Relaxed structures from a DFT study of an adlayer of EtCp on Ru(10-11)

They can include metastable forms and reference structures, such as a clean host or a free molecule. Learned potentials proposed many of the starting structures, and made any amorphous part.

A slab (C28H36Ru96), relaxed in rev-vdW-DF2 with the first 48 atoms held:
160
Lattice="12.7002 0 0 -2.2867 12.4927 0 0 0 27.5" pbc="T T F"
Ru -0.196 1.928 6
Ru 6.154 1.928 6
Ru 1.54 4.01 6
Ru 7.89 4.01 6
Ru 3.275 6.092 6
Ru 9.625 6.092 6
Ru -1.339 8.174 6
Ru 5.011 8.174 6
Ru 0.396 10.256 6
Ru 6.746 10.256 6
Ru 2.132 12.338 6
Ru 8.482 12.338 6
Ru 2.401 1.528 6.343
Ru 8.751 1.528 6.343
Ru 4.136 3.61 6.343
Ru 10.486 3.61 6.343
Ru -0.478 5.692 6.343
Ru 5.872 5.692 6.343
Ru 1.257 7.774 6.343
Ru 7.607 7.774 6.343
Ru 2.993 9.856 6.343
Ru 9.343 9.856 6.343
Ru -1.622 11.938 6.343
Ru 4.728 11.938 6.343
Ru 4.419 1.61 8.058
Ru 10.769 1.61 8.058
Ru -0.196 3.692 8.058
Ru 6.154 3.692 8.058
Ru 1.54 5.774 8.058
Ru 7.89 5.774 8.058
Ru 3.275 7.856 8.058
Ru 9.625 7.856 8.058
Ru -1.339 9.939 8.058
Ru 5.011 9.939 8.058
Ru 0.396 12.021 8.058
Ru 6.746 12.021 8.058
Ru 0.665 1.21 8.401
Ru 7.015 1.21 8.401
Ru 2.401 3.292 8.401
Ru 8.751 3.292 8.401
Ru 4.136 5.374 8.401
Ru 10.486 5.374 8.401
Ru -0.478 7.456 8.401
Ru 5.872 7.456 8.401
Ru 1.257 9.539 8.401
Ru 7.607 9.539 8.401
Ru 2.993 11.621 8.401
Ru 9.343 11.621 8.401
Ru 2.671 1.299 10.121
Ru 9.022 1.302 10.132
Ru 4.396 3.394 10.091
Ru -0.202 5.467 10.134
Ru 1.527 7.544 10.119
Ru 7.883 7.548 10.141
Ru 3.258 9.635 10.096
Ru -1.341 11.715 10.136
Ru 10.766 3.379 10.173
Ru 6.124 5.467 10.157
Ru 9.622 9.622 10.175
Ru 4.978 11.711 10.156
Ru 5.263 0.921 10.497
Ru 11.608 0.891 10.475
Ru 0.656 2.988 10.469
Ru 7.002 2.965 10.511
Ru 2.411 5.066 10.48
Ru 8.733 5.062 10.495
Ru 10.463 7.127 10.482
Ru 4.123 7.166 10.492
Ru -0.493 9.229 10.471
Ru 5.865 9.213 10.507
Ru 1.27 11.304 10.478
Ru 7.588 11.308 10.492
Ru 0.993 0.978 12.111
Ru 2.699 3.028 12.108
Ru -0.159 7.223 12.113
Ru 1.541 9.271 12.111
Ru 7.287 0.927 12.173
Ru 9.077 2.989 12.2
Ru 4.457 5.098 12.189
Ru 10.851 5.128 12.211
Ru 6.156 7.183 12.172
Ru 7.946 9.241 12.21
Ru 3.303 11.342 12.178
Ru 9.704 11.392 12.169
Ru 9.896 0.53 12.427
Ru 0.72 4.748 12.403
Ru 7.046 4.708 12.432
Ru 8.767 6.779 12.43
Ru 5.901 10.949 12.43
Ru -0.426 11.005 12.408
Ru 3.518 0.567 12.523
Ru 5.262 2.618 12.503
Ru 11.691 2.626 12.507
Ru 2.362 6.814 12.492
Ru 4.106 8.864 12.505
Ru 10.554 8.89 12.52
C 8.703 4.152 14.112
C 9.671 5.283 14.123
C 7.586 10.41 14.104
C 8.512 11.576 14.081
C 6.794 0.534 14.257
C 9.47 2.923 14.317
C 4.897 5.564 14.259
C 3.493 5.995 14.296
C 5.743 6.783 14.266
C 8.403 9.211 14.323
C 9.87 11.067 14.291
C 3.67 11.801 14.261
C 5.876 1.694 14.363
C 10.909 3.26 14.423
C 11.014 4.743 14.354
C 3.436 7.469 14.422
C 4.837 7.948 14.351
C 2.265 12.225 14.371
C 4.483 1.189 14.502
C 9.837 9.59 14.459
H 10.506 0.046 14.557
H 7.714 4.262 14.604
H 9.389 6.252 14.589
H 6.599 10.497 14.604
H 1.595 1.23 14.825
H 9.046 2.063 14.838
H 5.197 4.684 14.839
H 2.749 5.359 14.783
H -0.552 6.503 14.846
H 3.999 10.921 14.825
H 1.527 11.559 14.822
H -2.065 11.669 14.788
H 7.711 0.533 14.86
H 0.363 4.996 14.942
H 6.662 6.779 14.864
H 8.008 8.344 14.86
H 5.149 8.813 14.949
H 6.193 2.545 14.981
H 11.537 2.721 15.148
H 3.402 2.939 15.126
C -0.628 5.451 15.166
H 1.433 7.756 15.168
H 2.43 9.204 15.206
C 2.452 8.116 15.386
H -0.974 9.241 15.437
C 3.557 1.904 15.479
H 10.609 7.88 15.52
C 10.663 8.979 15.58
C 2.201 1.259 15.748
H 2.305 0.229 16.126
H 4.109 1.983 16.438
H 1.648 1.839 16.504
C -0.89 5.368 16.677
H 10.841 5.825 16.931
C 2.806 7.828 16.852
H 11.791 4.324 17.024
C 10.192 9.435 16.97
H 2.797 6.746 17.055
H 3.809 8.206 17.102
H 9.14 9.159 17.142
H 10.272 10.528 17.076
H -0.106 5.9 17.237
H 2.082 8.307 17.528
H 10.798 8.972 17.763

A slab (C28H36Ru96), relaxed in rev-vdW-DF2 with the first 48 atoms held:
160
Lattice="12.7002 0 0 -2.2867 12.4927 0 0 0 27.5" pbc="T T F"
Ru -0.196 1.928 6
Ru 6.154 1.928 6
Ru 1.54 4.01 6
Ru 7.89 4.01 6
Ru 3.275 6.092 6
Ru 9.625 6.092 6
Ru -1.339 8.174 6
Ru 5.011 8.174 6
Ru 0.396 10.256 6
Ru 6.746 10.256 6
Ru 2.132 12.338 6
Ru 8.482 12.338 6
Ru 2.401 1.528 6.343
Ru 8.751 1.528 6.343
Ru 4.136 3.61 6.343
Ru 10.486 3.61 6.343
Ru -0.478 5.692 6.343
Ru 5.872 5.692 6.343
Ru 1.257 7.774 6.343
Ru 7.607 7.774 6.343
Ru 2.993 9.856 6.343
Ru 9.343 9.856 6.343
Ru -1.622 11.938 6.343
Ru 4.728 11.938 6.343
Ru 4.419 1.61 8.058
Ru 10.769 1.61 8.058
Ru -0.196 3.692 8.058
Ru 6.154 3.692 8.058
Ru 1.54 5.774 8.058
Ru 7.89 5.774 8.058
Ru 3.275 7.856 8.058
Ru 9.625 7.856 8.058
Ru -1.339 9.939 8.058
Ru 5.011 9.939 8.058
Ru 0.396 12.021 8.058
Ru 6.746 12.021 8.058
Ru 0.665 1.21 8.401
Ru 7.015 1.21 8.401
Ru 2.401 3.292 8.401
Ru 8.751 3.292 8.401
Ru 4.136 5.374 8.401
Ru 10.486 5.374 8.401
Ru -0.478 7.456 8.401
Ru 5.872 7.456 8.401
Ru 1.257 9.539 8.401
Ru 7.607 9.539 8.401
Ru 2.993 11.621 8.401
Ru 9.343 11.621 8.401
Ru 2.671 1.297 10.137
Ru 9.015 1.303 10.105
Ru 10.75 3.386 10.103
Ru 6.152 5.466 10.139
Ru 1.528 7.544 10.137
Ru 7.871 7.549 10.105
Ru 9.607 9.632 10.103
Ru 5.009 11.712 10.139
Ru 4.417 3.376 10.176
Ru -0.223 5.467 10.151
Ru 3.273 9.622 10.176
Ru -1.367 11.714 10.151
Ru 5.255 0.89 10.476
Ru 11.615 0.915 10.497
Ru 0.656 2.963 10.507
Ru 7.005 2.982 10.469
Ru 2.383 5.061 10.49
Ru 8.761 5.065 10.488
Ru 4.112 7.136 10.476
Ru 10.472 7.162 10.498
Ru -0.488 9.21 10.507
Ru 5.862 9.229 10.469
Ru 1.24 11.307 10.49
Ru 7.618 11.311 10.487
Ru 7.348 0.975 12.112
Ru 9.037 3.02 12.113
Ru 6.205 7.221 12.111
Ru 7.893 9.267 12.113
Ru 0.943 0.919 12.191
Ru 2.735 2.988 12.207
Ru 4.494 5.137 12.179
Ru 10.783 5.112 12.163
Ru -0.2 7.165 12.191
Ru 1.592 9.234 12.207
Ru 3.351 11.384 12.179
Ru 9.64 11.358 12.162
Ru 3.551 0.529 12.43
Ru 0.688 4.699 12.423
Ru 7.066 4.754 12.409
Ru 2.408 6.775 12.43
Ru -0.455 10.945 12.423
Ru 5.923 11 12.409
Ru 9.872 0.574 12.528
Ru 5.347 2.635 12.513
Ru 11.607 2.64 12.494
Ru 8.728 6.82 12.528
Ru 4.204 8.881 12.513
Ru 10.464 8.887 12.494
C 2.376 4.131 14.105
C 3.306 5.292 14.09
C 1.233 10.377 14.105
C 2.163 11.538 14.09
C 0.454 0.399 14.255
C -0.273 1.68 14.329
C 3.182 2.927 14.321
C 4.659 4.777 14.302
C 11 5.557 14.266
C -0.689 6.648 14.256
C -1.416 7.928 14.33
C 2.039 9.173 14.321
C 3.516 11.022 14.302
C 9.856 11.802 14.266
C 10.985 1.384 14.428
C 9.659 6.17 14.42
C 9.841 7.631 14.427
C 8.515 12.415 14.42
C 4.62 3.296 14.456
C 3.477 9.542 14.456
H 4.152 0.006 14.564
H 1.382 4.226 14.591
H 3.008 6.253 14.563
H 0.239 10.473 14.591
H 1.372 0.279 14.844
H 2.779 2.057 14.848
H 11.217 4.644 14.834
H 5.428 5.373 14.802
H 0.229 6.528 14.844
H 1.635 8.303 14.848
H 10.074 10.889 14.834
H 4.285 11.618 14.803
H 0.167 2.514 14.883
H 8.388 4.498 14.86
H -0.977 8.762 14.883
H 7.237 10.747 14.853
H 10.31 2.027 14.998
H 9.166 8.274 14.998
H 7.677 6.077 15.246
C 8.614 5.497 15.288
C 7.469 11.742 15.287
H 6.535 12.327 15.251
H 6.516 2.957 15.419
H 5.373 9.203 15.419
H 5.442 1.563 15.459
H 4.299 7.809 15.458
C 5.461 2.663 15.556
C 4.318 8.908 15.555
C 7.915 11.579 16.748
H 9.964 4.731 16.836
C 9.057 5.348 16.752
H 8.818 10.956 16.825
C 4.984 3.066 16.96
C 3.84 9.311 16.96
H 3.941 2.756 17.129
H 5.032 4.158 17.093
H 2.798 8.999 17.129
H 3.888 10.402 17.094
H 10.427 0.064 17.201
H 9.275 6.33 17.198
H 7.122 11.102 17.345
H 8.265 4.871 17.35
H 5.607 2.601 17.738
H 4.464 8.845 17.738

A slab (C28H36Ru96), relaxed in rev-vdW-DF2 with the first 48 atoms held:
160
Lattice="12.7002 0 0 -2.2867 12.4927 0 0 0 27.5" pbc="T T F"
Ru -0.196 1.928 6
Ru 6.154 1.928 6
Ru 1.54 4.01 6
Ru 7.89 4.01 6
Ru 3.275 6.092 6
Ru 9.625 6.092 6
Ru -1.339 8.174 6
Ru 5.011 8.174 6
Ru 0.396 10.256 6
Ru 6.746 10.256 6
Ru 2.132 12.338 6
Ru 8.482 12.338 6
Ru 2.401 1.528 6.343
Ru 8.751 1.528 6.343
Ru 4.136 3.61 6.343
Ru 10.486 3.61 6.343
Ru -0.478 5.692 6.343
Ru 5.872 5.692 6.343
Ru 1.257 7.774 6.343
Ru 7.607 7.774 6.343
Ru 2.993 9.856 6.343
Ru 9.343 9.856 6.343
Ru -1.622 11.938 6.343
Ru 4.728 11.938 6.343
Ru 4.419 1.61 8.058
Ru 10.769 1.61 8.058
Ru -0.196 3.692 8.058
Ru 6.154 3.692 8.058
Ru 1.54 5.774 8.058
Ru 7.89 5.774 8.058
Ru 3.275 7.856 8.058
Ru 9.625 7.856 8.058
Ru -1.339 9.939 8.058
Ru 5.011 9.939 8.058
Ru 0.396 12.021 8.058
Ru 6.746 12.021 8.058
Ru 0.665 1.21 8.401
Ru 7.015 1.21 8.401
Ru 2.401 3.292 8.401
Ru 8.751 3.292 8.401
Ru 4.136 5.374 8.401
Ru 10.486 5.374 8.401
Ru -0.478 7.456 8.401
Ru 5.872 7.456 8.401
Ru 1.257 9.539 8.401
Ru 7.607 9.539 8.401
Ru 2.993 11.621 8.401
Ru 9.343 11.621 8.401
Ru 2.673 1.297 10.126
Ru 9.024 1.301 10.138
Ru 4.398 3.392 10.096
Ru -0.2 5.468 10.136
Ru 1.528 7.544 10.12
Ru 7.88 7.549 10.135
Ru 3.257 9.638 10.098
Ru -1.342 11.716 10.135
Ru 10.766 3.376 10.175
Ru 6.123 5.467 10.155
Ru 9.621 9.623 10.174
Ru 4.98 11.712 10.155
Ru 5.264 0.92 10.492
Ru 11.608 0.888 10.476
Ru 0.655 2.985 10.471
Ru 7.005 2.967 10.508
Ru 2.411 5.063 10.481
Ru 8.732 5.062 10.493
Ru 10.463 7.135 10.475
Ru 4.123 7.167 10.493
Ru -0.492 9.231 10.47
Ru 5.866 9.212 10.508
Ru 1.268 11.307 10.479
Ru 7.589 11.306 10.495
Ru 0.99 0.979 12.115
Ru 2.691 3.026 12.115
Ru -0.156 7.222 12.113
Ru 1.544 9.273 12.11
Ru 7.296 0.931 12.169
Ru 9.087 2.991 12.206
Ru 4.454 5.097 12.188
Ru 10.844 5.143 12.175
Ru 6.154 7.178 12.173
Ru 7.947 9.239 12.213
Ru 3.313 11.336 12.184
Ru 9.703 11.389 12.178
Ru 9.905 0.532 12.43
Ru 7.045 4.704 12.428
Ru 0.714 4.757 12.407
Ru 8.76 6.779 12.429
Ru -0.429 11.005 12.405
Ru 5.903 10.951 12.427
Ru 3.515 0.565 12.515
Ru 5.254 2.619 12.498
Ru 11.697 2.641 12.516
Ru 2.361 6.814 12.499
Ru 4.109 8.858 12.503
Ru 10.556 8.887 12.511
C 8.721 4.146 14.106
C 9.646 5.313 14.088
C 7.604 10.38 14.118
C 8.527 11.548 14.095
C 6.886 0.514 14.255
C 5.959 1.667 14.326
C 9.539 2.947 14.318
C 11.002 4.805 14.299
C 4.888 5.556 14.261
C 3.483 5.984 14.306
C 5.731 6.777 14.266
C 8.424 9.183 14.326
C 9.885 11.043 14.302
C 3.773 11.776 14.253
C 2.362 12.185 14.315
C 3.423 7.455 14.43
C 4.822 7.94 14.351
C 4.564 1.157 14.451
C 10.972 3.327 14.453
C 9.858 9.564 14.456
H 10.512 0.016 14.567
H 7.736 4.228 14.608
H 9.346 6.272 14.564
H 6.619 10.462 14.62
H 5.192 4.674 14.836
H 2.737 5.345 14.786
H -0.929 5.405 14.797
H 4.092 10.898 14.824
H 1.629 11.519 14.774
H -2.048 11.642 14.8
H 7.8 0.529 14.859
H 9.144 2.079 14.851
H 6.264 2.527 14.938
H 6.65 6.775 14.865
H 8.031 8.312 14.857
H 1.729 0.985 14.95
H 5.135 8.803 14.952
H 3.407 2.842 15.138
H 1.427 7.703 15.202
H 2.375 9.185 15.174
H 11.861 1.61 15.432
H 0.156 3.061 15.442
H 10.728 7.84 15.437
C 2.437 8.104 15.389
H -0.94 9.267 15.414
C 3.66 1.824 15.485
C 10.714 8.938 15.548
C 11.817 2.706 15.553
C 2.377 1.079 15.839
H 2.585 0.068 16.222
H 4.263 1.95 16.407
H 1.822 1.623 16.617
C 2.829 7.879 16.857
C 11.293 3.05 16.957
C 10.225 9.311 16.956
H 10.271 2.667 17.104
H 11.268 4.139 17.111
H 2.87 6.805 17.094
H 3.82 8.307 17.075
H 9.194 8.962 17.124
H 10.235 10.402 17.101
H 2.099 8.35 17.532
H 11.934 2.61 17.736
H 10.865 8.86 17.729

A slab (C28H36Ru96), relaxed in rev-vdW-DF2 with the first 48 atoms held:
160
Lattice="12.7002 0 0 -2.2867 12.4927 0 0 0 27.5" pbc="T T F"
Ru -0.196 1.928 6
Ru 6.154 1.928 6
Ru 1.54 4.01 6
Ru 7.89 4.01 6
Ru 3.275 6.092 6
Ru 9.625 6.092 6
Ru -1.339 8.174 6
Ru 5.011 8.174 6
Ru 0.396 10.256 6
Ru 6.746 10.256 6
Ru 2.132 12.338 6
Ru 8.482 12.338 6
Ru 2.401 1.528 6.343
Ru 8.751 1.528 6.343
Ru 4.136 3.61 6.343
Ru 10.486 3.61 6.343
Ru -0.478 5.692 6.343
Ru 5.872 5.692 6.343
Ru 1.257 7.774 6.343
Ru 7.607 7.774 6.343
Ru 2.993 9.856 6.343
Ru 9.343 9.856 6.343
Ru -1.622 11.938 6.343
Ru 4.728 11.938 6.343
Ru 4.419 1.61 8.058
Ru 10.769 1.61 8.058
Ru -0.196 3.692 8.058
Ru 6.154 3.692 8.058
Ru 1.54 5.774 8.058
Ru 7.89 5.774 8.058
Ru 3.275 7.856 8.058
Ru 9.625 7.856 8.058
Ru -1.339 9.939 8.058
Ru 5.011 9.939 8.058
Ru 0.396 12.021 8.058
Ru 6.746 12.021 8.058
Ru 0.665 1.21 8.401
Ru 7.015 1.21 8.401
Ru 2.401 3.292 8.401
Ru 8.751 3.292 8.401
Ru 4.136 5.374 8.401
Ru 10.486 5.374 8.401
Ru -0.478 7.456 8.401
Ru 5.872 7.456 8.401
Ru 1.257 9.539 8.401
Ru 7.607 9.539 8.401
Ru 2.993 11.621 8.401
Ru 9.343 11.621 8.401
Ru 9.021 1.301 10.142
Ru 4.413 3.387 10.138
Ru 10.753 3.378 10.134
Ru -0.211 5.47 10.134
Ru 6.132 5.481 10.123
Ru 7.876 7.547 10.15
Ru 3.269 9.633 10.139
Ru 9.607 9.627 10.13
Ru -1.355 11.716 10.133
Ru 4.993 11.721 10.129
Ru 2.666 1.302 10.165
Ru 1.523 7.547 10.166
Ru 5.284 0.904 10.478
Ru 11.612 0.895 10.489
Ru 0.658 2.992 10.485
Ru 7.015 2.963 10.492
Ru 2.386 5.066 10.478
Ru 8.727 5.06 10.498
Ru 10.469 7.143 10.486
Ru 4.139 7.152 10.482
Ru -0.485 9.237 10.483
Ru 5.871 9.207 10.497
Ru 1.241 11.313 10.478
Ru 7.585 11.313 10.502
Ru 9.083 3.038 12.139
Ru 4.414 5.138 12.124
Ru 10.781 5.102 12.133
Ru 7.935 9.295 12.139
Ru 3.269 11.387 12.124
Ru 9.638 11.352 12.136
Ru 0.958 0.92 12.188
Ru 7.315 0.974 12.158
Ru 2.734 3.063 12.17
Ru -0.182 7.166 12.192
Ru 6.178 7.225 12.177
Ru 1.587 9.31 12.17
Ru 5.294 2.677 12.391
Ru 11.619 2.676 12.433
Ru 0.638 4.709 12.436
Ru 4.15 8.928 12.394
Ru 10.473 8.918 12.422
Ru -0.507 10.954 12.434
Ru 3.577 0.569 12.503
Ru 7.017 4.676 12.49
Ru 2.439 6.818 12.502
Ru 8.802 6.796 12.544
Ru 5.867 10.925 12.512
Ru 9.95 0.543 12.571
C 0.587 2.098 14.081
C 1.534 3.243 14.078
C -0.551 8.325 14.092
C 0.379 9.484 14.081
C 7.498 0.835 14.284
C 1.369 0.878 14.301
C 2.879 2.7 14.291
C 0.255 7.118 14.304
C 6.432 7.076 14.315
C 1.734 8.964 14.291
C 2.814 1.221 14.443
C 6.2 5.626 14.424
C 1.693 7.484 14.442
C 5.061 11.866 14.425
C 8.935 1.116 14.483
C 7.884 7.272 14.519
H 12.286 2.218 14.552
H 1.249 4.198 14.57
C 7.466 4.962 14.6
H 11.151 8.425 14.569
H 0.081 10.438 14.568
C 6.363 11.284 14.627
H 6.745 1.507 14.715
H 5.24 5.212 14.739
C 8.521 5.991 14.665
H 9.684 10.725 14.716
C 7.358 12.375 14.716
H 0.95 0.012 14.82
H 3.654 3.276 14.808
H -0.147 6.243 14.823
H 5.714 7.781 14.754
H 2.5 9.553 14.806
H 4.127 11.409 14.762
H 9.285 2.075 14.875
H 10.349 4.896 14.931
H 8.299 8.198 14.923
H 7.582 3.984 15.075
H 6.524 10.317 15.11
H 10.453 6.618 15.325
C 9.804 5.735 15.409
H 2.543 5.756 15.433
H 1.348 11.974 15.438
H 11.496 0.634 15.498
H 4.675 0.903 15.476
H 3.565 7.192 15.462
C 3.624 0.578 15.559
C 2.519 6.853 15.553
C 9.279 10.975 15.716
C 8.516 12.294 15.685
H 8.631 10.141 16.029
H 10.12 11.023 16.428
H 8.095 12.478 16.695
C 9.567 5.422 16.895
C 3.083 0.936 16.953
H 8.964 4.511 17.024
C 1.982 7.205 16.95
H 2.047 0.585 17.076
H 3.086 2.026 17.108
H 0.952 6.839 17.081
H 1.97 8.295 17.104
H 10.524 5.271 17.417
H 9.035 6.25 17.39
H 3.694 0.477 17.744
H 2.605 6.756 17.738

A slab (C35H45Ru96), relaxed in rev-vdW-DF2 with the first 48 atoms held:
176
Lattice="12.7002 0 0 -2.2867 12.4927 0 0 0 27.5" pbc="T T F"
Ru -0.196 1.928 6
Ru 6.154 1.928 6
Ru 1.54 4.01 6
Ru 7.89 4.01 6
Ru 3.275 6.092 6
Ru 9.625 6.092 6
Ru -1.339 8.174 6
Ru 5.011 8.174 6
Ru 0.396 10.256 6
Ru 6.746 10.256 6
Ru 2.132 12.338 6
Ru 8.482 12.338 6
Ru 2.401 1.528 6.343
Ru 8.751 1.528 6.343
Ru 4.136 3.61 6.343
Ru 10.486 3.61 6.343
Ru -0.478 5.692 6.343
Ru 5.872 5.692 6.343
Ru 1.257 7.774 6.343
Ru 7.607 7.774 6.343
Ru 2.993 9.856 6.343
Ru 9.343 9.856 6.343
Ru -1.622 11.938 6.343
Ru 4.728 11.938 6.343
Ru 4.419 1.61 8.058
Ru 10.769 1.61 8.058
Ru -0.196 3.692 8.058
Ru 6.154 3.692 8.058
Ru 1.54 5.774 8.058
Ru 7.89 5.774 8.058
Ru 3.275 7.856 8.058
Ru 9.625 7.856 8.058
Ru -1.339 9.939 8.058
Ru 5.011 9.939 8.058
Ru 0.396 12.021 8.058
Ru 6.746 12.021 8.058
Ru 0.665 1.21 8.401
Ru 7.015 1.21 8.401
Ru 2.401 3.292 8.401
Ru 8.751 3.292 8.401
Ru 4.136 5.374 8.401
Ru 10.486 5.374 8.401
Ru -0.478 7.456 8.401
Ru 5.872 7.456 8.401
Ru 1.257 9.539 8.401
Ru 7.607 9.539 8.401
Ru 2.993 11.621 8.401
Ru 9.343 11.621 8.401
Ru 2.656 1.314 10.128
Ru 9.015 1.303 10.145
Ru 10.772 3.393 10.1
Ru -0.207 5.468 10.12
Ru 6.117 5.479 10.104
Ru 1.539 7.537 10.142
Ru 9.621 9.633 10.142
Ru -1.353 11.723 10.147
Ru 5.006 11.714 10.131
Ru 4.404 3.388 10.152
Ru 7.879 7.55 10.161
Ru 3.277 9.607 10.184
Ru 5.273 0.899 10.463
Ru 11.609 0.907 10.496
Ru 0.64 2.978 10.51
Ru 6.995 3.005 10.511
Ru 2.388 5.052 10.48
Ru 8.719 5.052 10.478
Ru 4.113 7.152 10.507
Ru 10.481 7.151 10.471
Ru -0.47 9.23 10.49
Ru 5.865 9.244 10.468
Ru 1.25 11.3 10.472
Ru 7.614 11.301 10.498
Ru 9.04 3.063 12.149
Ru 4.433 5.107 12.136
Ru 10.794 5.116 12.123
Ru -0.183 7.173 12.121
Ru 3.338 11.373 12.142
Ru 0.995 0.943 12.231
Ru 7.353 0.948 12.189
Ru 2.743 3.015 12.159
Ru 6.201 7.17 12.159
Ru 1.581 9.228 12.2
Ru 7.958 9.276 12.175
Ru 9.688 11.344 12.206
Ru 3.572 0.601 12.407
Ru 11.592 2.674 12.448
Ru 10.55 8.86 12.404
Ru -0.458 10.952 12.424
Ru 5.909 10.982 12.418
Ru 9.908 0.561 12.477
Ru 5.304 2.655 12.53
Ru 0.645 4.712 12.51
Ru 7.045 4.715 12.489
Ru 2.423 6.759 12.526
Ru 8.828 6.792 12.49
Ru 4.172 8.896 12.631
C 1.107 10.557 14.025
C 2.064 11.69 13.985
C 2.135 4.157 14.085
C 3.092 5.301 14.083
C 5.939 8.201 14.074
C 6.824 9.394 14.089
C 11.124 1.127 14.249
C 7.954 1.536 14.215
C -0.161 1.582 14.168
C 8.524 2.905 14.24
C 3.4 11.128 14.236
C 8.877 12.143 14.236
C 0.733 0.422 14.343
C 6.487 1.68 14.27
H 2.486 3.134 14.338
H 4.164 5.14 14.313
C 6.778 7.016 14.27
C 8.187 8.911 14.296
C 1.856 9.355 14.325
C 10.275 11.708 14.274
H 4.079 0.18 14.447
C 7.406 3.848 14.415
C 6.147 3.081 14.535
C 8.19 7.432 14.453
H 0.105 10.645 14.504
H 4.973 8.181 14.591
C 3.28 9.691 14.569
H 6.478 10.343 14.555
H 5.882 0.915 14.742
H 0.133 2.462 14.734
C 0.889 4.665 14.668
C 2.401 6.44 14.678
H 4.189 11.69 14.741
H 8.417 0.718 14.783
H 9.447 3.123 14.786
H 6.362 6.159 14.798
H 8.948 9.501 14.81
H 8.114 11.561 14.754
H 1.371 8.554 14.865
H 10.544 10.816 14.852
H 10.48 1.616 14.984
C 1.061 6.036 14.991
H 0.091 4.096 15.142
H 7.572 4.69 15.095
H 2.917 7.253 15.171
H -0.262 7.72 15.29
H 2.354 1.422 15.372
H 9.291 5.804 15.389
C 1.699 0.546 15.514
H 10.012 7.398 15.546
H 4.246 2.899 15.57
C 9.048 6.864 15.572
H 0.076 12.166 15.585
C 5.235 3.367 15.714
H 5.06 4.451 15.808
H -0.886 6.162 15.798
C 0.028 6.776 15.785
C 3.83 9.418 15.981
H 4.883 9.746 16.039
H 3.84 8.346 16.246
C 0.954 0.678 16.852
H 0.333 1.586 16.884
H 3.092 11.263 16.901
H 5.974 1.773 17.024
C 5.849 2.866 17.032
H 7.466 6.453 17.032
C 8.401 7.029 16.955
H 1.957 9.903 17.015
C 3.024 10.174 17.049
H -1.994 12.307 17.023
H 6.841 3.316 17.199
C 0.491 7.052 17.223
H 1.395 7.678 17.243
H 8.158 8.086 17.151
H 1.669 0.727 17.688
H 0.725 6.112 17.744
H 9.077 6.681 17.752
H -0.295 7.573 17.791
H 5.207 3.129 17.886
H 3.401 9.946 18.057
